Relaxed structures from a DFT study of a Si dangling bond (backed by three C) near the interface of nitrided SiO2 on the polar faces of 4H-SiC

They can include metastable forms and reference structures, such as a clean host or a free molecule. Learned potentials proposed many of the starting structures, and made any amorphous part.

A reaction's end (C83H4N13O63Si122, net moment 1 μB), relaxed in r2SCAN:
285
Lattice="11.0972 0 0 -0.4268 11.089 0 -0.4669 -0.38 26.8402" pbc="T T T"
C 7.982 0.705 0.551
C 2.023 2.062 0.719
C 3.284 7.292 0.701
C 0.207 7.952 0.693
C 10.126 2.943 0.801
C 6.338 6.52 0.761
N 5.002 1.382 0.927
C 1.212 5.062 0.869
N 8.372 8.79 0.891
N 5.402 9.57 0.871
N 2.446 10.254 0.945
N 10.54 10.975 0.901
N 7.092 3.612 0.974
N 4.19 4.289 0.976
N 9.248 5.828 1.01
Si 9.726 1.138 1.315
Si 5.025 7.857 1.288
Si 1.991 8.555 1.339
Si 10.043 9.292 1.302
Si 7.1 10.01 1.262
Si 1.573 0.328 1.367
Si 6.677 1.907 1.357
Si 3.755 2.593 1.368
Si 0.76 3.336 1.432
Si 8.774 4.14 1.437
Si 5.839 4.781 1.441
Si 2.941 5.519 1.433
Si 8.046 7.08 1.41
Si 4.136 10.762 1.367
Si -0.161 6.254 1.474
C 9.68 1.138 3.218
C 6.707 1.861 3.247
C 4.991 7.777 3.203
C 1.99 8.501 3.234
C 10.123 9.243 3.215
C 7.126 10.033 3.19
C 1.574 0.383 3.254
C 3.709 2.596 3.262
C 0.742 3.338 3.297
C 8.828 4.092 3.303
C 5.853 4.832 3.306
C 2.879 5.568 3.299
C -0.122 6.292 3.323
C 7.977 7.061 3.283
C 4.139 10.738 3.253
Si 6.273 0.144 3.883
Si 3.283 0.875 3.896
Si 0.297 1.609 3.891
Si 8.404 2.357 3.895
Si 5.423 3.093 3.903
Si 2.45 3.834 3.919
Si 10.544 4.565 3.929
Si 7.554 5.333 3.927
Si 4.58 6.067 3.911
Si 1.588 6.791 3.914
Si 9.687 7.543 3.912
Si 6.697 8.301 3.866
Si 3.707 9.01 3.869
Si 0.719 9.743 3.879
Si 8.834 10.491 3.851
C 6.273 0.142 5.784
C 3.285 0.879 5.788
C 0.297 1.613 5.782
C 8.409 2.356 5.788
C 5.428 3.097 5.791
C 2.444 3.84 5.802
C 10.545 4.574 5.808
C 7.554 5.329 5.807
C 4.577 6.068 5.797
C 1.584 6.796 5.804
C 9.685 7.542 5.797
C 6.692 8.287 5.774
C 3.708 9.008 5.776
C 0.725 9.741 5.776
C 8.833 10.485 5.758
Si 1.578 0.376 6.402
Si 9.686 1.115 6.398
Si 6.703 1.864 6.419
Si 3.724 2.605 6.415
Si 0.732 3.341 6.414
Si 8.829 4.089 6.413
Si 5.848 4.827 6.423
Si 2.873 5.569 6.422
Si -0.131 6.309 6.417
Si 7.975 7.054 6.423
Si 4.991 7.789 6.422
Si 2.005 8.518 6.427
Si 10.115 9.263 6.413
Si 7.125 10.003 6.41
Si 4.136 10.736 6.412
C 1.58 0.372 8.284
C 9.687 1.111 8.278
C 6.702 1.868 8.309
C 3.729 2.61 8.294
C 0.733 3.344 8.296
C 8.824 4.095 8.286
C 5.844 4.825 8.31
C 2.875 5.57 8.302
C -0.136 6.316 8.294
C 7.978 7.05 8.316
C 4.99 7.784 8.313
C 2.004 8.518 8.326
C 10.118 9.266 8.307
C 7.124 10.001 8.303
C 4.133 10.736 8.306
Si -0.121 -0.1 8.938
Si 7.983 0.635 8.94
Si 4.993 1.373 8.941
Si 2.031 2.086 8.893
Si 10.089 2.845 8.874
Si 7.127 3.599 8.941
Si 1.161 5.104 8.9
Si 9.264 5.812 8.944
Si 6.268 6.549 8.948
Si 8.411 8.778 8.943
Si 5.412 9.506 8.945
Si 4.142 4.334 8.953
Si 3.288 7.288 8.97
Si 0.29 8.029 8.957
Si 2.427 10.243 8.957
C 10.084 2.843 10.725
C -0.114 -0.09 10.848
C 7.984 0.635 10.834
C 4.988 1.377 10.84
C 2.041 2.076 10.757
C 7.135 3.602 10.839
C 1.163 5.117 10.764
C 9.265 5.814 10.846
C 6.271 6.533 10.838
C 8.423 8.788 10.833
C 5.396 9.509 10.835
C 4.143 4.336 10.866
C 3.291 7.285 10.876
C 0.28 8.026 10.871
C 2.418 10.239 10.872
Si 0.729 3.344 11.16
Si 9.7 1.148 11.438
Si 6.699 1.875 11.444
Si 8.862 4.076 11.443
Si 1.584 0.402 11.506
Si 3.701 2.61 11.469
Si 5.861 4.827 11.486
Si 2.849 5.556 11.497
Si -0.128 6.286 11.496
Si 7.961 7.076 11.455
Si 5.032 7.776 11.515
Si 1.99 8.501 11.494
Si 10.114 9.286 11.48
Si 7.104 9.977 11.459
Si 4.135 10.738 11.46
C 0.731 3.337 12.886
C 9.727 1.18 13.346
C 6.679 1.898 13.321
C 8.018 7.041 13.334
C 7.114 10.062 13.347
C 3.685 2.618 13.385
C 8.901 4.055 13.369
C 5.901 4.841 13.413
C 2.822 5.506 13.44
C 1.958 8.497 13.39
C 10.102 9.316 13.404
C 4.134 10.722 13.359
C 1.587 0.423 13.506
C -0.127 6.262 13.469
C 4.923 7.719 13.458
Si 6.677 8.28 13.661
Si 6.253 0.181 13.945
Si 0.358 1.847 13.909
Si 8.404 2.364 13.929
Si 2.21 3.743 13.899
Si -0.375 4.388 13.913
Si 7.663 5.324 13.948
Si 3.667 8.998 13.941
Si 8.803 10.573 13.95
Si 3.329 0.895 14.016
Si 5.418 3.135 14
Si 9.676 7.583 13.975
Si 4.539 5.965 14.079
Si 1.574 6.741 14.092
Si 0.707 9.754 14.079
C 0.734 3.303 15.208
O 3.636 0.968 15.647
O 8.385 2.193 15.575
O 7.96 5.427 15.572
O 6.711 8.296 15.598
O 3.492 8.986 15.579
O 8.549 10.724 15.604
N 6.299 0.383 15.713
O 4.543 5.669 15.723
N 9.445 7.795 15.71
N 5.383 3.095 15.769
N 0.722 9.432 15.837
N 1.649 6.814 15.879
H 7.652 8.413 15.893
H 6.146 8.964 16.027
Si 7.925 0.762 16.202
Si 5.053 1.46 16.309
H 0.719 3.275 16.298
Si 2.135 8.46 16.307
Si 9.007 6.282 16.456
Si 5.012 4.486 16.749
O 10.395 5.446 16.702
Si -0.622 8.779 16.727
Si 0.642 6.263 17.192
O 6.122 5.165 17.738
O 0.032 7.682 17.739
O 7.921 0.863 17.784
O 3.917 3.923 17.849
O 8.251 6.732 17.785
O 2.587 8.451 17.838
O 4.905 1.507 17.928
O 9.731 9.67 17.858
Si 6.885 6.332 18.545
O 1.176 5.661 18.622
O 5.996 7.689 18.683
O 0.305 0.618 18.817
Si 3.999 2.583 18.771
O 2.516 1.986 18.989
Si 10.012 10.464 19.237
Si 7.628 0.395 19.294
O 6.046 10.333 19.33
Si 2.48 8.854 19.384
O 2.105 10.425 19.434
Si 1.728 0.735 19.592
O 9.016 -0.214 19.814
Si 5.555 8.83 19.756
O 7.431 5.81 19.965
Si 0.688 6.374 20.041
O 3.967 8.75 19.998
O 7.405 1.745 20.147
O 10.145 6.213 20.125
O 1.439 7.835 20.108
O 4.633 2.807 20.231
O -0.379 9.798 20.573
Si 8.809 5.522 20.772
O 8.929 3.894 20.881
O 1.387 0.871 21.184
O 6.243 8.435 21.154
Si 7.918 2.711 21.358
O 1.193 5.648 21.401
Si 5.128 2.615 21.755
Si 0.201 10.667 21.843
O 6.548 3.385 21.923
O 5.44 1.07 22.158
O 8.58 6.147 22.234
O 7.586 10.425 22.164
O 8.654 1.83 22.505
Si 6.604 9.202 22.517
O 10.516 0.024 22.79
O 3.981 3.115 22.759
O 1.264 9.904 22.799
Si 8.963 0.321 23.013
Si 1.292 5.781 23.007
O 5.3 9.804 23.25
O 2.344 6.925 23.446
Si 5.276 0.235 23.537
Si 7.731 6.612 23.507
O 7.337 8.165 23.47
O 1.832 4.373 23.557
O 6.399 5.705 23.669
O -0.101 6.126 23.738
O 3.714 0.229 23.866
Si 3.184 3.66 24.047
Si 2.034 10.359 24.161
O 8.611 0.003 24.577
O 4.589 7.318 24.686
O 6.135 0.864 24.779
O 4.202 4.678 24.783
Si 5.296 5.863 24.832
O 8.635 6.535 24.823
Si 2.992 7.525 24.793
O 2.576 9.061 24.932
O 1.501 0.131 25.125
O 2.647 2.531 25.073
Si 10.126 6.049 25.104
O -0.058 2.157 25.209
O 8.267 2.363 25.348
Si 7.595 0.863 25.521
O 9.979 4.466 25.461
Si 1.419 1.652 25.686
Si 9.731 2.909 25.825
O 2.53 6.703 26.121
O -0.285 7.146 26.122
O 6.129 5.87 26.21
H 0.791 4.688 26.619

A reaction's end (C83H4N13O63Si122, net moment 1 μB), relaxed in r2SCAN:
285
Lattice="11.0972 0 0 -0.4268 11.089 0 -0.4669 -0.38 26.8402" pbc="T T T"
C 7.984 0.7 0.543
C 2.025 2.058 0.713
C 3.284 7.288 0.695
C 0.207 7.947 0.686
C 10.127 2.938 0.796
C 6.339 6.514 0.755
N 5.003 1.376 0.923
C 1.213 5.057 0.864
N 8.372 8.785 0.887
N 5.403 9.565 0.866
N 2.447 10.248 0.941
N 10.541 10.97 0.897
N 7.092 3.607 0.97
N 4.191 4.283 0.972
N 9.248 5.823 1.006
Si 9.727 1.134 1.308
Si 6.679 1.901 1.35
Si 5.025 7.852 1.281
Si 1.992 8.55 1.333
Si 10.044 9.287 1.295
Si 7.101 10.006 1.254
Si 1.574 0.323 1.36
Si 3.755 2.587 1.362
Si 0.762 3.331 1.425
Si 8.774 4.134 1.43
Si 5.84 4.776 1.435
Si 2.942 5.514 1.426
Si 8.047 7.075 1.404
Si 4.136 10.757 1.361
Si -0.161 6.249 1.466
C 1.575 0.377 3.249
C 9.68 1.132 3.213
C 6.707 1.855 3.242
C 4.991 7.772 3.198
C 1.989 8.496 3.23
C 10.123 9.238 3.209
C 7.126 10.027 3.185
C 4.139 10.732 3.249
C 3.71 2.59 3.258
C 0.742 3.333 3.292
C 8.828 4.087 3.298
C 5.853 4.827 3.301
C 2.879 5.563 3.294
C -0.122 6.286 3.317
C 7.977 7.056 3.279
Si 8.834 10.486 3.845
Si 6.273 0.139 3.877
Si 3.284 0.868 3.891
Si 0.297 1.603 3.884
Si 8.404 2.352 3.889
Si 5.423 3.088 3.898
Si 2.45 3.827 3.912
Si 10.544 4.56 3.922
Si 7.554 5.327 3.921
Si 4.58 6.062 3.904
Si 1.588 6.785 3.907
Si 9.687 7.537 3.905
Si 6.696 8.296 3.859
Si 3.707 9.005 3.863
Si 0.718 9.737 3.873
C 6.272 0.137 5.78
C 3.286 0.872 5.786
C 0.296 1.606 5.777
C 8.408 2.35 5.783
C 5.428 3.092 5.788
C 2.443 3.833 5.796
C 10.545 4.568 5.801
C 7.554 5.323 5.802
C 4.576 6.062 5.792
C 1.583 6.789 5.798
C 9.684 7.536 5.792
C 6.691 8.281 5.769
C 3.707 9.002 5.772
C 0.723 9.735 5.772
C 8.832 10.479 5.753
Si 1.577 0.369 6.396
Si 9.685 1.109 6.392
Si 6.703 1.858 6.414
Si 3.723 2.599 6.41
Si 0.732 3.334 6.407
Si 8.829 4.083 6.406
Si 5.848 4.823 6.42
Si 2.872 5.561 6.413
Si -0.132 6.303 6.41
Si 7.975 7.049 6.416
Si 4.99 7.783 6.415
Si 2.003 8.512 6.419
Si 10.113 9.257 6.409
Si 7.125 9.998 6.404
Si 4.137 10.728 6.41
C 1.579 0.365 8.278
C 9.685 1.104 8.274
C 6.702 1.862 8.306
C 3.728 2.603 8.289
C 0.731 3.336 8.288
C 8.823 4.089 8.28
C 5.843 4.821 8.309
C 2.873 5.561 8.293
C -0.139 6.308 8.288
C 7.976 7.045 8.311
C 4.988 7.778 8.309
C 2 8.512 8.318
C 10.114 9.26 8.305
C 7.123 9.994 8.3
C 4.135 10.727 8.308
Si -0.121 -0.105 8.934
Si 7.981 0.628 8.934
Si 4.992 1.367 8.938
Si 2.03 2.079 8.888
Si 10.089 2.838 8.867
Si 7.126 3.593 8.936
Si 4.14 4.327 8.947
Si 1.158 5.095 8.89
Si 9.261 5.806 8.935
Si 6.268 6.547 8.944
Si 8.407 8.772 8.941
Si 5.416 9.496 8.944
Si 3.282 7.279 8.953
Si 0.286 8.022 8.95
Si 2.425 10.236 8.952
C 10.081 2.837 10.717
C -0.115 -0.096 10.842
C 7.982 0.633 10.834
C 4.987 1.368 10.835
C 2.039 2.069 10.751
C 7.132 3.598 10.832
C 1.159 5.106 10.752
C 9.263 5.804 10.841
C 6.27 6.546 10.841
C 8.408 8.78 10.838
C 5.408 9.486 10.845
C 4.142 4.33 10.858
C 3.271 7.271 10.86
C 0.272 8.018 10.86
C 2.418 10.23 10.866
Si 0.726 3.335 11.156
Si 9.703 1.145 11.441
Si 6.695 1.874 11.445
Si 8.86 4.065 11.442
Si 1.585 0.396 11.505
Si 3.699 2.602 11.466
Si 5.861 4.824 11.483
Si 2.838 5.541 11.491
Si -0.127 6.277 11.492
Si 7.981 7.051 11.451
Si 4.978 7.753 11.486
Si 1.977 8.496 11.487
Si 10.113 9.282 11.481
Si 7.113 9.999 11.461
Si 4.134 10.728 11.463
C 0.728 3.328 12.881
C 9.719 1.171 13.34
C 6.678 1.886 13.315
C 7.983 7.068 13.326
C 3.684 2.613 13.377
C 8.895 4.051 13.36
C 5.901 4.835 13.4
C 2.819 5.504 13.43
C -0.134 6.254 13.446
C 4.957 7.725 13.403
C 1.957 8.487 13.373
C 10.107 9.314 13.393
C 7.101 10.001 13.354
C 4.13 10.715 13.357
C 1.588 0.418 13.5
Si 6.251 0.162 13.949
Si 0.352 1.839 13.906
Si 8.402 2.361 13.934
Si 2.207 3.737 13.896
Si -0.38 4.383 13.908
Si 7.66 5.332 13.941
Si 3.673 8.983 13.915
Si 3.329 0.891 14.016
Si 5.418 3.132 13.995
Si 9.673 7.585 13.969
Si 6.672 8.26 13.983
Si 8.798 10.553 13.954
Si 4.545 5.966 14.057
Si 1.561 6.733 14.088
Si 0.712 9.747 14.078
C 0.73 3.3 15.203
O 3.494 8.922 15.547
O 3.641 0.971 15.642
O 8.383 2.195 15.576
O 7.981 5.427 15.551
O 6.655 8.178 15.621
O 8.562 10.748 15.59
N 6.301 0.417 15.696
O 4.536 5.684 15.701
N 9.533 7.765 15.681
N 5.375 3.113 15.758
N 0.741 9.435 15.829
N 1.638 6.798 15.869
H 5.867 8.477 16.092
Si 7.927 0.756 16.205
Si 5.059 1.477 16.303
H 0.714 3.275 16.291
Si 2.132 8.438 16.3
Si 9.002 6.313 16.44
Si 5.015 4.509 16.738
O 10.379 5.44 16.708
Si -0.616 8.775 16.711
Si 0.622 6.258 17.189
H 4.869 9.82 17.309
O 6.13 5.192 17.71
O 0.05 7.691 17.738
O 7.91 0.858 17.785
O 3.926 3.944 17.844
O 8.278 6.736 17.79
O 2.605 8.437 17.825
O 9.755 9.685 17.839
O 4.92 1.531 17.922
Si 6.905 6.348 18.529
O 1.173 5.66 18.616
O 6.009 7.695 18.692
O 0.331 0.63 18.805
Si 4.015 2.606 18.768
O 2.538 1.998 18.993
Si 10.037 10.474 19.217
Si 7.651 0.406 19.306
Si 2.497 8.854 19.369
O 2.124 10.427 19.406
O 6.072 10.352 19.405
Si 1.752 0.738 19.581
O 9.051 -0.186 19.809
Si 5.57 8.835 19.761
O 7.438 5.799 19.948
Si 0.696 6.382 20.031
O 3.979 8.757 19.996
O 7.431 1.766 20.147
O 10.153 6.23 20.127
O 1.457 7.838 20.099
O 4.655 2.832 20.226
O -0.358 9.8 20.553
Si 8.815 5.537 20.764
O 8.948 3.911 20.901
O 1.413 0.865 21.175
O 6.245 8.417 21.164
Si 7.937 2.724 21.363
O 1.202 5.653 21.393
Si 5.144 2.627 21.75
Si 0.215 10.665 21.827
O 6.564 3.391 21.933
O 5.446 1.079 22.15
O 8.575 6.176 22.22
O 7.594 10.424 22.157
O 8.668 1.833 22.507
Si 6.608 9.203 22.514
O 10.527 0.022 22.774
O 3.992 3.123 22.756
O 1.271 9.9 22.793
Si 8.975 0.32 23.002
Si 1.298 5.782 22.997
O 5.302 9.81 23.24
O 2.348 6.925 23.444
Si 5.28 0.241 23.525
Si 7.73 6.624 23.5
O 7.337 8.179 23.486
O 1.836 4.374 23.55
O 6.399 5.715 23.663
O -0.097 6.124 23.731
O 3.718 0.233 23.859
Si 3.189 3.663 24.04
Si 2.041 10.359 24.152
O 8.622 0.005 24.569
O 4.591 7.321 24.697
O 6.139 0.865 24.772
O 4.204 4.682 24.782
Si 5.3 5.865 24.828
O 8.637 6.529 24.815
Si 2.994 7.527 24.79
O 2.581 9.064 24.93
O 1.507 0.131 25.118
O 2.65 2.534 25.068
Si 10.129 6.047 25.093
O -0.054 2.155 25.204
O 8.269 2.363 25.345
Si 7.6 0.861 25.509
O 9.983 4.465 25.458
Si 1.424 1.652 25.676
Si 9.733 2.907 25.817
O 2.525 6.705 26.118
O -0.285 7.143 26.117
O 6.134 5.865 26.206
H 0.791 4.683 26.614

A reaction's end (C83H4N13O63Si122, net moment 1 μB), relaxed in r2SCAN:
285
Lattice="11.0972 0 0 -0.4268 11.089 0 -0.4669 -0.38 26.8402" pbc="T T T"
C 7.977 0.704 0.555
C 2.017 2.062 0.721
C 3.277 7.291 0.704
C 0.198 7.951 0.693
C 10.12 2.942 0.804
C 6.332 6.518 0.762
N 4.996 1.381 0.931
C 1.206 5.061 0.872
N 8.365 8.79 0.895
N 5.396 9.57 0.874
N 2.44 10.254 0.949
N 10.534 10.975 0.906
N 7.085 3.611 0.978
N 4.183 4.288 0.98
N 9.241 5.828 1.013
Si 9.72 1.139 1.318
Si 5.018 7.856 1.287
Si 1.984 8.555 1.339
Si 10.036 9.292 1.303
Si 7.094 10.011 1.263
Si 1.567 0.328 1.369
Si 6.671 1.906 1.359
Si 3.748 2.592 1.37
Si 0.754 3.336 1.433
Si 8.767 4.139 1.438
Si 5.832 4.78 1.443
Si 2.934 5.518 1.435
Si 8.04 7.08 1.412
Si 4.129 10.762 1.369
Si -0.168 6.253 1.474
C 9.674 1.138 3.221
C 4.984 7.777 3.205
C 1.982 8.501 3.236
C 10.116 9.243 3.217
C 7.119 10.033 3.193
C 1.568 0.382 3.258
C 6.7 1.861 3.25
C 3.703 2.596 3.266
C 0.735 3.338 3.299
C 8.821 4.092 3.305
C 5.846 4.833 3.309
C 2.872 5.568 3.302
C -0.129 6.292 3.324
C 7.97 7.061 3.286
C 4.132 10.738 3.257
Si 6.267 0.144 3.885
Si 3.277 0.874 3.899
Si 0.29 1.609 3.892
Si 8.397 2.358 3.897
Si 5.416 3.094 3.906
Si 2.443 3.833 3.92
Si 10.537 4.566 3.929
Si 7.547 5.333 3.929
Si 4.573 6.067 3.912
Si 1.581 6.791 3.915
Si 9.68 7.543 3.913
Si 6.689 8.302 3.867
Si 3.701 9.01 3.87
Si 0.712 9.743 3.881
Si 8.828 10.491 3.853
C 6.266 0.143 5.787
C 3.28 0.878 5.793
C 0.29 1.613 5.784
C 8.402 2.357 5.79
C 5.422 3.099 5.795
C 2.437 3.839 5.803
C 10.538 4.574 5.809
C 7.547 5.33 5.81
C 4.57 6.069 5.8
C 1.577 6.796 5.805
C 9.678 7.542 5.8
C 6.685 8.288 5.777
C 3.701 9.009 5.779
C 0.716 9.742 5.779
C 8.826 10.485 5.76
Si 1.571 0.376 6.404
Si 9.68 1.115 6.399
Si 6.697 1.865 6.421
Si 3.717 2.606 6.417
Si 0.726 3.341 6.414
Si 8.823 4.09 6.414
Si 5.842 4.83 6.428
Si 2.866 5.568 6.421
Si -0.139 6.31 6.418
Si 7.968 7.056 6.425
Si 4.985 7.789 6.423
Si 1.997 8.519 6.427
Si 10.107 9.264 6.417
Si 7.119 10.004 6.411
Si 4.131 10.735 6.417
C 1.574 0.372 8.286
C 9.68 1.112 8.279
C 6.696 1.87 8.311
C 3.722 2.611 8.296
C 0.726 3.344 8.295
C 8.817 4.098 8.288
C 5.837 4.829 8.317
C 2.867 5.569 8.3
C -0.145 6.316 8.296
C 7.97 7.053 8.319
C 4.983 7.785 8.317
C 1.995 8.519 8.326
C 10.108 9.267 8.313
C 7.118 10.002 8.307
C 4.129 10.735 8.315
Si -0.127 -0.098 8.941
Si 7.976 0.638 8.939
Si 4.987 1.374 8.945
Si 2.024 2.087 8.895
Si 10.084 2.846 8.873
Si 7.12 3.6 8.943
Si 1.153 5.103 8.897
Si 9.255 5.815 8.944
Si 8.402 8.779 8.949
Si 4.134 4.335 8.955
Si 6.263 6.554 8.954
Si 3.277 7.287 8.961
Si 0.281 8.03 8.959
Si 5.41 9.504 8.95
Si 2.419 10.243 8.959
C 10.076 2.846 10.722
C -0.12 -0.088 10.848
C 7.978 0.644 10.836
C 4.982 1.376 10.841
C 2.034 2.078 10.757
C 7.126 3.606 10.838
C 1.153 5.116 10.758
C 8.404 8.787 10.846
C 4.135 4.338 10.865
C 9.257 5.814 10.851
C 6.264 6.553 10.854
C 3.267 7.281 10.868
C 0.269 8.027 10.87
C 5.404 9.496 10.851
C 2.413 10.239 10.873
Si 0.721 3.344 11.162
Si 9.699 1.155 11.445
Si 8.854 4.073 11.448
Si 1.579 0.404 11.511
Si 6.689 1.882 11.45
Si 3.693 2.61 11.473
Si 5.854 4.828 11.492
Si 2.833 5.551 11.499
Si -0.131 6.285 11.5
Si 7.976 7.06 11.464
Si 4.973 7.763 11.495
Si 1.974 8.506 11.496
Si 10.109 9.29 11.49
Si 7.111 10.012 11.461
Si 4.13 10.737 11.469
C 0.725 3.339 12.886
C 9.716 1.182 13.342
C 6.673 1.892 13.321
C 7.979 7.083 13.346
C 7.102 10.019 13.346
C 3.676 2.621 13.386
C 8.888 4.06 13.358
C 5.893 4.828 13.41
C 2.817 5.517 13.43
C 4.951 7.744 13.414
C 1.956 8.499 13.386
C 10.104 9.322 13.403
C 4.127 10.726 13.361
C 1.582 0.427 13.505
C -0.137 6.263 13.455
Si 0.348 1.85 13.911
Si 8.396 2.371 13.935
Si 2.202 3.752 13.902
Si -0.388 4.391 13.91
Si 3.67 8.998 13.926
Si 6.249 0.17 13.953
Si 3.322 0.898 14.02
Si 5.41 3.129 14.007
Si 7.652 5.342 13.96
Si 9.673 7.592 13.98
Si 6.668 8.29 13.987
Si 8.797 10.566 13.956
Si 4.55 5.969 14.083
Si 1.562 6.742 14.094
Si 0.709 9.757 14.086
C 0.723 3.31 15.207
H 6.222 6.565 15.206
O 3.631 0.965 15.647
O 8.373 2.202 15.576
O 8.059 5.384 15.56
O 6.66 8.397 15.649
O 3.513 8.943 15.564
O 8.566 10.761 15.592
N 6.296 0.406 15.704
O 4.39 5.608 15.719
N 9.544 7.762 15.695
N 5.367 3.097 15.773
N 0.748 9.447 15.839
N 1.644 6.816 15.875
H 5.819 8.636 16.061
Si 7.922 0.76 16.205
Si 5.051 1.459 16.31
H 0.704 3.286 16.296
Si 2.144 8.454 16.307
Si 9.035 6.306 16.46
O 10.407 5.443 16.749
Si -0.606 8.78 16.721
Si 4.973 4.479 16.752
Si 0.648 6.271 17.205
O 6.102 5.212 17.673
O 7.915 0.873 17.786
O 8.256 6.744 17.776
O 0.064 7.702 17.752
O 2.619 8.443 17.833
O 9.757 9.685 17.844
O 4.9 1.499 17.929
O 3.916 3.916 17.879
Si 6.883 6.351 18.514
O 1.197 5.67 18.632
O 5.977 7.691 18.684
O 0.284 0.639 18.844
Si 3.998 2.567 18.785
O 2.512 1.982 18.999
Si 10.008 10.463 19.234
Si 7.623 0.388 19.29
O 6.028 10.344 19.335
Si 2.48 8.854 19.378
O 2.085 10.42 19.405
Si 1.719 0.731 19.596
O 9.001 -0.244 19.806
Si 5.549 8.836 19.753
O 7.424 5.795 19.928
Si 0.689 6.38 20.041
O 3.961 8.765 20.01
O 10.145 6.213 20.119
O 1.442 7.84 20.112
O 7.412 1.735 20.153
O 4.635 2.787 20.242
O -0.383 9.796 20.574
Si 8.8 5.522 20.747
O 8.926 3.894 20.873
O 6.243 8.441 21.15
O 1.404 0.854 21.195
Si 7.922 2.709 21.356
O 1.19 5.652 21.404
Si 5.133 2.607 21.765
Si 0.2 10.657 21.846
O 6.552 3.379 21.927
O 5.442 1.064 22.17
O 8.559 6.148 22.21
O 7.58 10.432 22.171
O 8.661 1.836 22.509
Si 6.602 9.203 22.514
O 10.515 0.023 22.792
O 3.986 3.112 22.77
O 1.255 9.89 22.81
Si 8.963 0.325 23.015
Si 1.291 5.78 23.007
O 5.297 9.796 23.256
Si 5.272 0.226 23.544
Si 7.723 6.61 23.492
O 2.342 6.922 23.453
O 7.336 8.166 23.465
O 1.831 4.371 23.556
O 6.387 5.709 23.666
O -0.103 6.122 23.74
O 3.709 0.22 23.872
Si 3.183 3.659 24.05
Si 2.027 10.352 24.166
O 8.613 0.007 24.582
O 4.583 7.319 24.705
O 6.128 0.855 24.79
O 4.196 4.68 24.791
Si 5.293 5.863 24.835
O 8.628 6.524 24.807
Si 2.986 7.523 24.799
O 2.566 9.057 24.945
O 1.497 0.13 25.13
O 2.642 2.531 25.078
Si 10.118 6.048 25.1
O -0.064 2.156 25.213
O 8.258 2.365 25.354
Si 7.591 0.862 25.523
O 9.974 4.466 25.467
Si 1.414 1.652 25.686
Si 9.724 2.908 25.826
O 2.518 6.699 26.127
O -0.3 7.146 26.123
O 6.129 5.866 26.213
H 0.784 4.687 26.622
